Relaxed structures from a DFT study of the reaction Cu* + WF6(g) → [1 W in Cu's place, with 5 F adsorbed]* + CuF(g) at a top Cu atom (originally bonded to 1 O) on bare Cu2O(111)

They can include metastable forms and reference structures, such as a clean host or a free molecule. Learned potentials proposed many of the starting structures, and made any amorphous part.

A slab (Cu63F5O32W), relaxed in r2SCAN+rVV10 with the first 48 atoms held:
101
Lattice="11.9648 0 0 -5.9824 10.3618 0 0 0 27.5" pbc="T T F"
O 3.5 1.739 6
O 9.482 1.739 6
O 0.509 6.92 6
O 6.491 6.92 6
Cu -1.04 2.603 6.627
Cu 4.942 2.603 6.627
Cu -4.031 7.784 6.627
Cu 1.951 7.784 6.627
Cu 3.378 0.077 6.687
Cu 9.361 0.077 6.687
Cu 2.124 2.662 6.716
Cu 8.107 2.662 6.716
Cu 0.387 5.258 6.687
Cu 6.369 5.258 6.687
Cu -0.867 7.843 6.716
Cu 5.116 7.843 6.716
O 0.505 3.472 7.111
O 6.487 3.472 7.111
O -2.486 8.653 7.111
O 3.496 8.653 7.111
Cu -2.011 4.684 7.224
Cu 3.971 4.684 7.224
Cu -5.002 9.865 7.224
Cu 0.98 9.865 7.224
O -0.15 0.395 8.472
O 5.833 0.395 8.472
O -3.141 5.576 8.472
O 2.841 5.576 8.472
Cu 0.05 3.676 8.914
Cu 6.032 3.676 8.914
Cu -2.941 8.857 8.914
Cu 3.041 8.857 8.914
Cu 1.334 1.229 9.211
Cu 4.325 1.218 9.158
Cu 7.316 1.229 9.211
Cu 10.307 1.218 9.158
Cu -1.658 6.41 9.211
Cu 1.334 6.399 9.158
Cu 4.325 6.41 9.211
Cu 7.316 6.399 9.158
Cu 2.772 3.872 9.252
Cu 8.754 3.872 9.252
Cu -0.219 9.053 9.252
Cu 5.763 9.053 9.252
O 2.842 2.11 9.836
O 8.824 2.11 9.836
O -0.149 7.291 9.836
O 5.833 7.291 9.836
O -0.093 3.812 10.714
O 5.642 3.987 10.705
O -3.25 8.996 10.746
O 2.637 8.958 10.724
Cu 7.255 4.678 11.331
Cu -3.122 7.239 11.334
Cu -1.753 9.977 11.274
Cu 5.664 2.275 11.425
Cu -1.593 4.617 11.435
Cu 4.138 9.833 11.41
Cu -4.741 9.862 11.426
Cu 1.211 9.954 11.383
Cu -0.182 2.116 11.487
Cu 4.177 4.819 11.516
Cu 2.683 7.254 11.508
Cu 1.34 4.663 11.583
Cu 2.788 2.039 11.676
Cu 8.745 2.207 11.668
Cu -0.335 7.153 11.677
Cu 5.574 7.408 11.658
O -3.128 5.475 11.935
O 11.658 0.335 12.026
O 5.711 0.524 11.991
O 2.718 5.6 12.294
O 2.733 2.018 13.516
O 8.756 2.369 13.5
Cu 1.048 2.998 13.53
Cu -1.41 3.055 13.487
Cu -0.16 5.09 13.472
Cu 7.92 6.034 13.49
O -0.515 6.946 13.531
O 5.372 7.575 13.498
Cu -0.808 9.954 13.558
Cu 8.479 0.563 13.732
Cu 4.266 3.039 13.664
Cu 7.199 3.331 13.715
Cu 3.745 8.421 13.696
Cu -0.294 0.686 13.825
Cu 5.536 5.755 13.784
Cu 0.847 8.159 13.809
Cu 2.735 0.209 13.875
Cu 7.027 8.244 13.939
Cu -2.032 7.908 13.953
O 2.223 9.22 14.239
O 5.64 4.037 14.277
O -3.397 8.909 14.569
O -0.305 1.051 15.59
F 1.128 3.183 15.749
F -1.502 3.337 15.721
W -0.253 2.35 16.802
F -0.169 3.957 17.769
F 1.012 1.593 17.901
F 10.332 1.745 17.855

A slab (Cu63F5O32W), relaxed in r2SCAN+rVV10 with the first 48 atoms held:
101
Lattice="11.9648 0 0 -5.9824 10.3618 0 0 0 27.5" pbc="T T F"
O 3.5 1.739 6
O 9.482 1.739 6
O 0.509 6.92 6
O 6.491 6.92 6
Cu -1.04 2.603 6.627
Cu 4.942 2.603 6.627
Cu -4.031 7.784 6.627
Cu 1.951 7.784 6.627
Cu 3.378 0.077 6.687
Cu 9.361 0.077 6.687
Cu 2.124 2.662 6.716
Cu 8.107 2.662 6.716
Cu 0.387 5.258 6.687
Cu 6.369 5.258 6.687
Cu -0.867 7.843 6.716
Cu 5.116 7.843 6.716
O 0.505 3.472 7.111
O 6.487 3.472 7.111
O -2.486 8.653 7.111
O 3.496 8.653 7.111
Cu -2.011 4.684 7.224
Cu 3.971 4.684 7.224
Cu -5.002 9.865 7.224
Cu 0.98 9.865 7.224
O -0.15 0.395 8.472
O 5.833 0.395 8.472
O -3.141 5.576 8.472
O 2.841 5.576 8.472
Cu 0.05 3.676 8.914
Cu 6.032 3.676 8.914
Cu -2.941 8.857 8.914
Cu 3.041 8.857 8.914
Cu 1.334 1.229 9.211
Cu 4.325 1.218 9.158
Cu 7.316 1.229 9.211
Cu 10.307 1.218 9.158
Cu -1.658 6.41 9.211
Cu 1.334 6.399 9.158
Cu 4.325 6.41 9.211
Cu 7.316 6.399 9.158
Cu 2.772 3.872 9.252
Cu 8.754 3.872 9.252
Cu -0.219 9.053 9.252
Cu 5.763 9.053 9.252
O 2.842 2.11 9.836
O 8.824 2.11 9.836
O -0.149 7.291 9.836
O 5.833 7.291 9.836
O -0.095 3.812 10.713
O 5.639 3.98 10.705
O -3.246 9 10.745
O 2.631 8.965 10.722
Cu 7.248 4.675 11.332
Cu -3.133 7.242 11.332
Cu -1.755 9.985 11.277
Cu 5.656 2.275 11.44
Cu -1.601 4.615 11.432
Cu 4.138 9.83 11.406
Cu -4.741 9.858 11.427
Cu 1.206 9.956 11.389
Cu -0.184 2.112 11.48
Cu 4.172 4.814 11.512
Cu 2.684 7.26 11.499
Cu 1.341 4.67 11.572
Cu 2.79 2.039 11.675
Cu 8.743 2.213 11.667
Cu -0.335 7.146 11.677
Cu 5.573 7.404 11.658
O -3.138 5.478 11.929
O 11.658 0.328 12.023
O 5.71 0.524 12.004
O 2.721 5.608 12.288
O 2.726 2.014 13.515
O 8.751 2.368 13.499
Cu -1.41 3.043 13.493
Cu 1.041 2.999 13.527
Cu -0.172 5.082 13.471
Cu 7.914 6.032 13.486
O -0.518 6.942 13.531
O 5.362 7.572 13.498
Cu -0.818 9.943 13.563
Cu 8.476 0.562 13.731
Cu 4.257 3.033 13.673
Cu 7.191 3.327 13.709
Cu 3.738 8.418 13.704
Cu -0.28 0.674 13.824
Cu 5.531 5.753 13.792
Cu 0.842 8.156 13.807
Cu 2.724 0.206 13.873
Cu 7.018 8.241 13.938
Cu -2.036 7.9 13.953
O 2.215 9.222 14.238
O 5.634 4.032 14.278
O -3.402 8.903 14.564
O -0.271 1.034 15.589
F 1.137 3.188 15.743
F -1.498 3.299 15.755
W -0.218 2.327 16.808
F -0.145 3.929 17.784
F 1.081 1.585 17.878
F 10.399 1.69 17.884

A slab (Cu63F5O32W), relaxed in r2SCAN+rVV10 with the first 48 atoms held:
101
Lattice="11.9648 0 0 -5.9824 10.3618 0 0 0 27.5" pbc="T T F"
O 3.5 1.739 6
O 9.482 1.739 6
O 0.509 6.92 6
O 6.491 6.92 6
Cu -1.04 2.603 6.627
Cu 4.942 2.603 6.627
Cu -4.031 7.784 6.627
Cu 1.951 7.784 6.627
Cu 3.378 0.077 6.687
Cu 9.361 0.077 6.687
Cu 2.124 2.662 6.716
Cu 8.107 2.662 6.716
Cu 0.387 5.258 6.687
Cu 6.369 5.258 6.687
Cu -0.867 7.843 6.716
Cu 5.116 7.843 6.716
O 0.505 3.472 7.111
O 6.487 3.472 7.111
O -2.486 8.653 7.111
O 3.496 8.653 7.111
Cu -2.011 4.684 7.224
Cu 3.971 4.684 7.224
Cu -5.002 9.865 7.224
Cu 0.98 9.865 7.224
O -0.15 0.395 8.472
O 5.833 0.395 8.472
O -3.141 5.576 8.472
O 2.841 5.576 8.472
Cu 0.05 3.676 8.914
Cu 6.032 3.676 8.914
Cu -2.941 8.857 8.914
Cu 3.041 8.857 8.914
Cu 1.334 1.229 9.211
Cu 4.325 1.218 9.158
Cu 7.316 1.229 9.211
Cu 10.307 1.218 9.158
Cu -1.658 6.41 9.211
Cu 1.334 6.399 9.158
Cu 4.325 6.41 9.211
Cu 7.316 6.399 9.158
Cu 2.772 3.872 9.252
Cu 8.754 3.872 9.252
Cu -0.219 9.053 9.252
Cu 5.763 9.053 9.252
O 2.842 2.11 9.836
O 8.824 2.11 9.836
O -0.149 7.291 9.836
O 5.833 7.291 9.836
O -0.095 3.81 10.714
O 5.644 3.985 10.706
O -3.252 8.995 10.746
O 2.639 8.959 10.724
Cu 7.256 4.675 11.332
Cu -3.123 7.237 11.331
Cu -1.755 9.974 11.275
Cu 5.665 2.273 11.426
Cu -1.595 4.615 11.434
Cu 4.138 9.832 11.419
Cu -4.743 9.86 11.427
Cu 1.212 9.954 11.383
Cu -0.179 2.114 11.485
Cu 4.178 4.817 11.517
Cu 2.687 7.255 11.505
Cu 1.338 4.668 11.574
Cu 2.797 2.038 11.675
Cu 8.75 2.2 11.669
Cu -0.336 7.157 11.677
Cu 5.571 7.407 11.657
O -3.129 5.474 11.935
O 11.659 0.334 12.033
O 5.711 0.521 11.99
O 2.717 5.599 12.289
O 2.74 2.018 13.515
O 8.769 2.358 13.502
Cu -1.4 3.048 13.488
Cu 1.06 3.011 13.515
Cu -0.165 5.095 13.464
Cu 7.927 6.04 13.492
O -0.519 6.95 13.532
O 5.37 7.567 13.498
Cu -0.807 9.956 13.561
Cu 8.485 0.553 13.734
Cu 4.273 3.033 13.674
Cu 7.211 3.321 13.714
Cu 3.74 8.409 13.697
Cu -0.237 0.7 13.829
Cu 5.542 5.747 13.782
Cu 0.845 8.158 13.814
Cu 2.734 0.208 13.873
Cu 7.022 8.242 13.939
Cu -2.036 7.912 13.952
O 2.224 9.213 14.248
O 5.653 4.029 14.277
O -3.403 8.909 14.57
O -0.191 1.079 15.591
F -1.462 3.314 15.745
F 1.17 3.271 15.702
W -0.148 2.385 16.796
F 1.193 1.688 17.843
F -0.105 4.001 17.75
F 10.507 1.728 17.905

A slab (Cu63F5O32W), relaxed in r2SCAN+rVV10 with the first 48 atoms held:
101
Lattice="11.9648 0 0 -5.9824 10.3618 0 0 0 27.5" pbc="T T F"
O 3.5 1.739 6
O 9.482 1.739 6
O 0.509 6.92 6
O 6.491 6.92 6
Cu -1.04 2.603 6.627
Cu 4.942 2.603 6.627
Cu -4.031 7.784 6.627
Cu 1.951 7.784 6.627
Cu 3.378 0.077 6.687
Cu 9.361 0.077 6.687
Cu 2.124 2.662 6.716
Cu 8.107 2.662 6.716
Cu 0.387 5.258 6.687
Cu 6.369 5.258 6.687
Cu -0.867 7.843 6.716
Cu 5.116 7.843 6.716
O 0.505 3.472 7.111
O 6.487 3.472 7.111
O -2.486 8.653 7.111
O 3.496 8.653 7.111
Cu -2.011 4.684 7.224
Cu 3.971 4.684 7.224
Cu -5.002 9.865 7.224
Cu 0.98 9.865 7.224
O -0.15 0.395 8.472
O 5.833 0.395 8.472
O -3.141 5.576 8.472
O 2.841 5.576 8.472
Cu 0.05 3.676 8.914
Cu 6.032 3.676 8.914
Cu -2.941 8.857 8.914
Cu 3.041 8.857 8.914
Cu 1.334 1.229 9.211
Cu 4.325 1.218 9.158
Cu 7.316 1.229 9.211
Cu 10.307 1.218 9.158
Cu -1.658 6.41 9.211
Cu 1.334 6.399 9.158
Cu 4.325 6.41 9.211
Cu 7.316 6.399 9.158
Cu 2.772 3.872 9.252
Cu 8.754 3.872 9.252
Cu -0.219 9.053 9.252
Cu 5.763 9.053 9.252
O 2.842 2.11 9.836
O 8.824 2.11 9.836
O -0.149 7.291 9.836
O 5.833 7.291 9.836
O -0.095 3.81 10.713
O 5.641 3.982 10.706
O -3.248 8.998 10.745
O 2.634 8.965 10.723
Cu 7.25 4.676 11.334
Cu -3.129 7.239 11.33
Cu -1.757 9.982 11.275
Cu 5.658 2.275 11.437
Cu -1.599 4.613 11.432
Cu 4.139 9.83 11.412
Cu -4.741 9.858 11.427
Cu 1.208 9.955 11.387
Cu -0.18 2.11 11.481
Cu 4.174 4.815 11.513
Cu 2.687 7.259 11.499
Cu 1.341 4.669 11.57
Cu 2.794 2.041 11.675
Cu 8.748 2.207 11.668
Cu -0.338 7.149 11.677
Cu 5.572 7.406 11.658
O -3.134 5.476 11.931
O 11.659 0.329 12.028
O 5.709 0.523 11.998
O 2.72 5.607 12.288
O 2.734 2.017 13.514
O 8.758 2.361 13.5
Cu -1.404 3.042 13.492
Cu 1.049 3.003 13.522
Cu -0.17 5.085 13.468
Cu 7.921 6.04 13.487
O -0.521 6.943 13.531
O 5.365 7.573 13.498
Cu -0.814 9.945 13.559
Cu 8.477 0.557 13.731
Cu 4.266 3.035 13.672
Cu 7.2 3.323 13.708
Cu 3.738 8.414 13.7
Cu -0.254 0.684 13.827
Cu 5.538 5.754 13.789
Cu 0.84 8.155 13.808
Cu 2.729 0.209 13.873
Cu 7.019 8.245 13.941
Cu -2.038 7.904 13.954
O 2.216 9.216 14.24
O 5.645 4.033 14.275
O -3.402 8.908 14.568
O -0.229 1.049 15.591
F 1.153 3.222 15.732
F -1.483 3.296 15.754
W -0.186 2.346 16.806
F -0.131 3.953 17.775
F 1.131 1.627 17.869
F 10.448 1.696 17.894

A slab (Cu63F5O32W), relaxed in r2SCAN+rVV10 with the first 48 atoms held:
101
Lattice="11.9648 0 0 -5.9824 10.3618 0 0 0 27.5" pbc="T T F"
O 3.5 1.739 6
O 9.482 1.739 6
O 0.509 6.92 6
O 6.491 6.92 6
Cu -1.04 2.603 6.627
Cu 4.942 2.603 6.627
Cu -4.031 7.784 6.627
Cu 1.951 7.784 6.627
Cu 3.378 0.077 6.687
Cu 9.361 0.077 6.687
Cu 2.124 2.662 6.716
Cu 8.107 2.662 6.716
Cu 0.387 5.258 6.687
Cu 6.369 5.258 6.687
Cu -0.867 7.843 6.716
Cu 5.116 7.843 6.716
O 0.505 3.472 7.111
O 6.487 3.472 7.111
O -2.486 8.653 7.111
O 3.496 8.653 7.111
Cu -2.011 4.684 7.224
Cu 3.971 4.684 7.224
Cu -5.002 9.865 7.224
Cu 0.98 9.865 7.224
O -0.15 0.395 8.472
O 5.833 0.395 8.472
O -3.141 5.576 8.472
O 2.841 5.576 8.472
Cu 0.05 3.676 8.914
Cu 6.032 3.676 8.914
Cu -2.941 8.857 8.914
Cu 3.041 8.857 8.914
Cu 1.334 1.229 9.211
Cu 4.325 1.218 9.158
Cu 7.316 1.229 9.211
Cu 10.307 1.218 9.158
Cu -1.658 6.41 9.211
Cu 1.334 6.399 9.158
Cu 4.325 6.41 9.211
Cu 7.316 6.399 9.158
Cu 2.772 3.872 9.252
Cu 8.754 3.872 9.252
Cu -0.219 9.053 9.252
Cu 5.763 9.053 9.252
O 2.842 2.11 9.836
O 8.824 2.11 9.836
O -0.149 7.291 9.836
O 5.833 7.291 9.836
O -0.092 3.828 10.713
O 5.638 3.981 10.705
O -3.246 8.995 10.747
O 2.63 8.959 10.722
Cu 7.249 4.675 11.328
Cu -3.123 7.236 11.33
Cu -1.753 9.976 11.282
Cu 5.661 2.272 11.433
Cu -1.603 4.611 11.435
Cu 4.134 9.836 11.402
Cu -4.739 9.866 11.419
Cu 1.207 9.956 11.388
Cu -0.181 2.127 11.472
Cu 4.178 4.82 11.52
Cu 2.686 7.257 11.508
Cu 1.342 4.67 11.59
Cu 2.785 2.042 11.675
Cu 8.744 2.203 11.669
Cu -0.337 7.136 11.675
Cu 5.567 7.412 11.657
O -3.138 5.472 11.934
O 11.657 0.346 11.999
O 5.709 0.522 12.005
O 2.724 5.606 12.3
O 2.731 2.026 13.516
O 8.754 2.361 13.503
Cu -1.404 3.012 13.49
Cu 1.029 2.975 13.531
Cu -0.185 5.066 13.478
Cu 7.912 6.049 13.481
O -0.521 6.927 13.529
O 5.363 7.586 13.497
Cu -0.815 9.951 13.57
Cu 8.471 0.557 13.74
Cu 4.264 3.042 13.662
Cu 7.199 3.326 13.706
Cu 3.731 8.423 13.697
Cu -0.259 0.658 13.8
Cu 5.529 5.764 13.778
Cu 0.834 8.148 13.809
Cu 2.724 0.215 13.871
Cu -2.037 7.899 13.941
Cu 7.019 8.253 13.938
O 2.205 9.215 14.24
O 5.642 4.042 14.26
O -3.395 8.91 14.557
F -0.241 0.819 15.619
F -1.458 3.138 15.79
F 1.102 3.064 15.768
W -0.191 2.443 17.035
F 1.123 1.393 17.788
F 10.423 1.466 17.817
O -0.143 3.768 18.07

A slab (Cu63F5O32W), relaxed in r2SCAN+rVV10 with the first 48 atoms held:
101
Lattice="11.9648 0 0 -5.9824 10.3618 0 0 0 27.5" pbc="T T F"
O 3.5 1.739 6
O 9.482 1.739 6
O 0.509 6.92 6
O 6.491 6.92 6
Cu -1.04 2.603 6.627
Cu 4.942 2.603 6.627
Cu -4.031 7.784 6.627
Cu 1.951 7.784 6.627
Cu 3.378 0.077 6.687
Cu 9.361 0.077 6.687
Cu 2.124 2.662 6.716
Cu 8.107 2.662 6.716
Cu 0.387 5.258 6.687
Cu 6.369 5.258 6.687
Cu -0.867 7.843 6.716
Cu 5.116 7.843 6.716
O 0.505 3.472 7.111
O 6.487 3.472 7.111
O -2.486 8.653 7.111
O 3.496 8.653 7.111
Cu -2.011 4.684 7.224
Cu 3.971 4.684 7.224
Cu -5.002 9.865 7.224
Cu 0.98 9.865 7.224
O -0.15 0.395 8.472
O 5.833 0.395 8.472
O -3.141 5.576 8.472
O 2.841 5.576 8.472
Cu 0.05 3.676 8.914
Cu 6.032 3.676 8.914
Cu -2.941 8.857 8.914
Cu 3.041 8.857 8.914
Cu 1.334 1.229 9.211
Cu 4.325 1.218 9.158
Cu 7.316 1.229 9.211
Cu 10.307 1.218 9.158
Cu -1.658 6.41 9.211
Cu 1.334 6.399 9.158
Cu 4.325 6.41 9.211
Cu 7.316 6.399 9.158
Cu 2.772 3.872 9.252
Cu 8.754 3.872 9.252
Cu -0.219 9.053 9.252
Cu 5.763 9.053 9.252
O 2.842 2.11 9.836
O 8.824 2.11 9.836
O -0.149 7.291 9.836
O 5.833 7.291 9.836
O -0.094 3.824 10.712
O 5.635 3.977 10.704
O -3.242 9 10.746
O 2.626 8.965 10.721
Cu 7.242 4.673 11.33
Cu -3.134 7.24 11.327
Cu -1.754 9.988 11.278
Cu 5.654 2.274 11.445
Cu -1.61 4.607 11.43
Cu 4.136 9.83 11.398
Cu -4.738 9.861 11.421
Cu 1.203 9.957 11.391
Cu -0.182 2.119 11.466
Cu 4.17 4.816 11.511
Cu 2.687 7.261 11.499
Cu 1.347 4.67 11.576
Cu 2.793 2.044 11.676
Cu 8.74 2.213 11.667
Cu -0.338 7.131 11.676
Cu 5.573 7.41 11.659
O -3.145 5.476 11.926
O 11.656 0.337 11.999
O 5.709 0.524 12.012
O 2.724 5.612 12.294
O 2.73 2.019 13.516
O 8.745 2.364 13.5
Cu -1.402 3.002 13.501
Cu 1.027 2.969 13.531
Cu -0.185 5.054 13.473
Cu 7.91 6.052 13.476
O -0.521 6.918 13.529
O 5.36 7.587 13.498
Cu -0.82 9.932 13.564
Cu 8.465 0.56 13.734
Cu 4.259 3.04 13.672
Cu 7.187 3.327 13.703
Cu 3.731 8.424 13.703
Cu -0.256 0.64 13.803
Cu 5.529 5.768 13.791
Cu 0.833 8.141 13.802
Cu 2.724 0.21 13.873
Cu -2.037 7.887 13.945
Cu 7.016 8.255 13.94
O 2.199 9.216 14.229
O 5.635 4.044 14.272
O -3.393 8.903 14.557
F -0.229 0.782 15.624
F 1.103 3.034 15.781
F -1.464 3.081 15.802
W -0.186 2.402 17.044
F 1.134 1.36 17.797
F 10.439 1.41 17.828
O -0.15 3.727 18.081

A slab (Cu63F5O32W), relaxed in r2SCAN+rVV10 with the first 48 atoms held:
101
Lattice="11.9648 0 0 -5.9824 10.3618 0 0 0 27.5" pbc="T T F"
O 3.5 1.739 6
O 9.482 1.739 6
O 0.509 6.92 6
O 6.491 6.92 6
Cu -1.04 2.603 6.627
Cu 4.942 2.603 6.627
Cu -4.031 7.784 6.627
Cu 1.951 7.784 6.627
Cu 3.378 0.077 6.687
Cu 9.361 0.077 6.687
Cu 2.124 2.662 6.716
Cu 8.107 2.662 6.716
Cu 0.387 5.258 6.687
Cu 6.369 5.258 6.687
Cu -0.867 7.843 6.716
Cu 5.116 7.843 6.716
O 0.505 3.472 7.111
O 6.487 3.472 7.111
O -2.486 8.653 7.111
O 3.496 8.653 7.111
Cu -2.011 4.684 7.224
Cu 3.971 4.684 7.224
Cu -5.002 9.865 7.224
Cu 0.98 9.865 7.224
O -0.15 0.395 8.472
O 5.833 0.395 8.472
O -3.141 5.576 8.472
O 2.841 5.576 8.472
Cu 0.05 3.676 8.914
Cu 6.032 3.676 8.914
Cu -2.941 8.857 8.914
Cu 3.041 8.857 8.914
Cu 1.334 1.229 9.211
Cu 4.325 1.218 9.158
Cu 7.316 1.229 9.211
Cu 10.307 1.218 9.158
Cu -1.658 6.41 9.211
Cu 1.334 6.399 9.158
Cu 4.325 6.41 9.211
Cu 7.316 6.399 9.158
Cu 2.772 3.872 9.252
Cu 8.754 3.872 9.252
Cu -0.219 9.053 9.252
Cu 5.763 9.053 9.252
O 2.842 2.11 9.836
O 8.824 2.11 9.836
O -0.149 7.291 9.836
O 5.833 7.291 9.836
O -0.106 3.811 10.714
O 5.638 3.988 10.705
O -3.251 9.005 10.745
O 2.637 8.956 10.724
Cu 7.255 4.679 11.32
Cu -3.124 7.251 11.337
Cu -1.752 9.978 11.281
Cu 5.667 2.278 11.431
Cu -1.601 4.622 11.439
Cu 4.132 9.842 11.408
Cu -4.746 9.863 11.429
Cu 1.215 9.96 11.382
Cu -0.198 2.119 11.492
Cu 4.17 4.818 11.513
Cu 2.66 7.253 11.51
Cu 1.326 4.667 11.575
Cu 2.778 2.031 11.674
Cu 8.732 2.22 11.668
Cu -0.327 7.147 11.678
Cu 5.578 7.416 11.658
O -3.135 5.487 11.931
O 11.653 0.337 12.027
O 5.713 0.525 11.992
O 2.709 5.594 12.289
O 2.712 2.009 13.513
O 8.733 2.391 13.502
Cu 1.031 2.994 13.526
Cu -1.427 3.061 13.485
Cu -0.164 5.09 13.469
Cu 7.896 6.014 13.488
O -0.507 6.946 13.534
O 5.364 7.587 13.496
Cu -0.809 9.962 13.566
Cu 8.47 0.582 13.735
Cu 4.237 3.041 13.668
Cu 7.172 3.352 13.713
Cu 3.746 8.445 13.71
Cu -0.342 0.682 13.827
Cu 5.513 5.767 13.788
Cu 0.852 8.162 13.811
Cu 2.73 0.203 13.872
Cu 7.026 8.242 13.931
Cu -2.022 7.911 13.952
O 2.217 9.239 14.242
O 5.607 4.046 14.271
O -3.396 8.902 14.563
O -0.347 1.061 15.589
F 1.121 3.175 15.731
F -1.504 3.368 15.73
W -0.263 2.359 16.8
F -0.138 3.962 17.77
F 1.008 1.586 17.88
F 10.325 1.776 17.868

A slab (Cu63F5O32W, net moment 0.9 μB), relaxed in r2SCAN+rVV10 with the first 48 atoms held:
101
Lattice="11.9648 0 0 -5.9824 10.3618 0 0 0 27.5" pbc="T T F"
O 3.5 1.739 6
O 9.482 1.739 6
O 0.509 6.92 6
O 6.491 6.92 6
Cu -1.04 2.603 6.627
Cu 4.942 2.603 6.627
Cu -4.031 7.784 6.627
Cu 1.951 7.784 6.627
Cu 3.378 0.077 6.687
Cu 9.361 0.077 6.687
Cu 2.124 2.662 6.716
Cu 8.107 2.662 6.716
Cu 0.387 5.258 6.687
Cu 6.369 5.258 6.687
Cu -0.867 7.843 6.716
Cu 5.116 7.843 6.716
O 0.505 3.472 7.111
O 6.487 3.472 7.111
O -2.486 8.653 7.111
O 3.496 8.653 7.111
Cu -2.011 4.684 7.224
Cu 3.971 4.684 7.224
Cu -5.002 9.865 7.224
Cu 0.98 9.865 7.224
O -0.15 0.395 8.472
O 5.833 0.395 8.472
O -3.141 5.576 8.472
O 2.841 5.576 8.472
Cu 0.05 3.676 8.914
Cu 6.032 3.676 8.914
Cu -2.941 8.857 8.914
Cu 3.041 8.857 8.914
Cu 1.334 1.229 9.211
Cu 4.325 1.218 9.158
Cu 7.316 1.229 9.211
Cu 10.307 1.218 9.158
Cu -1.658 6.41 9.211
Cu 1.334 6.399 9.158
Cu 4.325 6.41 9.211
Cu 7.316 6.399 9.158
Cu 2.772 3.872 9.252
Cu 8.754 3.872 9.252
Cu -0.219 9.053 9.252
Cu 5.763 9.053 9.252
O 2.842 2.11 9.836
O 8.824 2.11 9.836
O -0.149 7.291 9.836
O 5.833 7.291 9.836
O -0.102 3.813 10.713
O 5.637 3.98 10.705
O -3.248 9.007 10.744
O 2.633 8.96 10.724
Cu 7.249 4.68 11.321
Cu -3.134 7.252 11.336
Cu -1.753 9.983 11.279
Cu 5.663 2.274 11.437
Cu -1.604 4.617 11.438
Cu 4.13 9.843 11.403
Cu -4.746 9.86 11.426
Cu 1.21 9.954 11.39
Cu -0.196 2.115 11.482
Cu 4.168 4.811 11.508
Cu 2.663 7.256 11.503
Cu 1.333 4.671 11.573
Cu 2.777 2.038 11.674
Cu 8.734 2.225 11.667
Cu -0.325 7.144 11.677
Cu 5.581 7.408 11.659
O -3.139 5.488 11.925
O 11.653 0.331 12.022
O 5.712 0.523 12.001
O 2.718 5.602 12.288
O 2.709 2.013 13.513
O 8.732 2.392 13.499
Cu 1.023 2.994 13.532
Cu -1.424 3.054 13.494
Cu -0.176 5.085 13.476
Cu 7.896 6.01 13.485
O -0.506 6.947 13.532
O 5.359 7.583 13.496
Cu -0.816 9.955 13.567
Cu 8.471 0.585 13.732
Cu 4.234 3.039 13.676
Cu 7.17 3.346 13.72
Cu 3.746 8.444 13.72
Cu -0.323 0.673 13.825
Cu 5.513 5.766 13.798
Cu 0.851 8.166 13.806
Cu 2.721 0.205 13.871
Cu -2.027 7.906 13.947
Cu 7.022 8.237 13.928
O 2.214 9.243 14.237
O 5.606 4.044 14.279
O -3.398 8.9 14.556
O -0.319 1.031 15.592
F 1.116 3.165 15.746
F -1.517 3.314 15.759
W -0.252 2.323 16.811
F -0.152 3.923 17.788
F 1.037 1.562 17.881
F 10.355 1.705 17.886

A slab (Cu63F5O32W, net moment 2 μB), relaxed in r2SCAN+rVV10 with the first 48 atoms held:
101
Lattice="11.9648 0 0 -5.9824 10.3618 0 0 0 27.5" pbc="T T F"
O 3.5 1.739 6
O 9.482 1.739 6
O 0.509 6.92 6
O 6.491 6.92 6
Cu -1.04 2.603 6.627
Cu 4.942 2.603 6.627
Cu -4.031 7.784 6.627
Cu 1.951 7.784 6.627
Cu 3.378 0.077 6.687
Cu 9.361 0.077 6.687
Cu 2.124 2.662 6.716
Cu 8.107 2.662 6.716
Cu 0.387 5.258 6.687
Cu 6.369 5.258 6.687
Cu -0.867 7.843 6.716
Cu 5.116 7.843 6.716
O 0.505 3.472 7.111
O 6.487 3.472 7.111
O -2.486 8.653 7.111
O 3.496 8.653 7.111
Cu -2.011 4.684 7.224
Cu 3.971 4.684 7.224
Cu -5.002 9.865 7.224
Cu 0.98 9.865 7.224
O -0.15 0.395 8.472
O 5.833 0.395 8.472
O -3.141 5.576 8.472
O 2.841 5.576 8.472
Cu 0.05 3.676 8.914
Cu 6.032 3.676 8.914
Cu -2.941 8.857 8.914
Cu 3.041 8.857 8.914
Cu 1.334 1.229 9.211
Cu 4.325 1.218 9.158
Cu 7.316 1.229 9.211
Cu 10.307 1.218 9.158
Cu -1.658 6.41 9.211
Cu 1.334 6.399 9.158
Cu 4.325 6.41 9.211
Cu 7.316 6.399 9.158
Cu 2.772 3.872 9.252
Cu 8.754 3.872 9.252
Cu -0.219 9.053 9.252
Cu 5.763 9.053 9.252
O 2.842 2.11 9.836
O 8.824 2.11 9.836
O -0.149 7.291 9.836
O 5.833 7.291 9.836
O 5.604 3.842 10.707
O 2.73 8.913 10.735
O -3.198 9.04 10.727
O -0.104 3.83 10.756
Cu -1.727 10.077 11.206
Cu 7.145 4.665 11.311
Cu -3.172 7.278 11.331
Cu -1.617 4.679 11.388
Cu 4.222 9.787 11.446
Cu 1.292 9.884 11.418
Cu -0.184 2.11 11.457
Cu 5.715 2.15 11.486
Cu 1.343 4.728 11.525
Cu 4.167 4.695 11.532
Cu 2.77 7.21 11.507
Cu -4.681 9.877 11.455
Cu 8.753 1.956 11.661
Cu 2.855 2.103 11.669
Cu 5.948 7.458 11.671
O 8.726 5.474 11.804
Cu -0.244 7.109 11.762
O 11.718 0.343 12.044
O 5.787 0.407 12.079
O 2.77 5.564 12.3
Cu -0.63 9.248 13.175
O 8.741 1.931 13.494
O 2.854 2.098 13.508
Cu -0.078 5.462 13.488
O 6.073 7.608 13.518
Cu 1.194 2.936 13.616
Cu -1.697 3.044 13.574
Cu 7.285 3.043 13.646
Cu 4.386 3.12 13.626
Cu -2.994 5.51 13.622
Cu 1.149 7.669 13.606
Cu 4.317 8.213 13.646
Cu 8.713 0.082 13.666
Cu 3.067 0.281 13.707
Cu 6.002 5.772 13.668
Cu -4.153 8.267 13.657
Cu -0.318 0.737 13.833
O 5.856 4.041 14.087
Cu -1.343 7.313 14.124
O 2.627 8.682 14.078
O -2.485 8.921 14.056
O -0.212 3.829 14.523
F -2.422 6.057 15.264
F -0.344 1.327 15.563
F 9.848 3.19 16.245
F 1.576 3.029 16.274
W -0.265 3.373 16.443
O -0.181 4.931 17.074
F -0.309 2.363 17.987
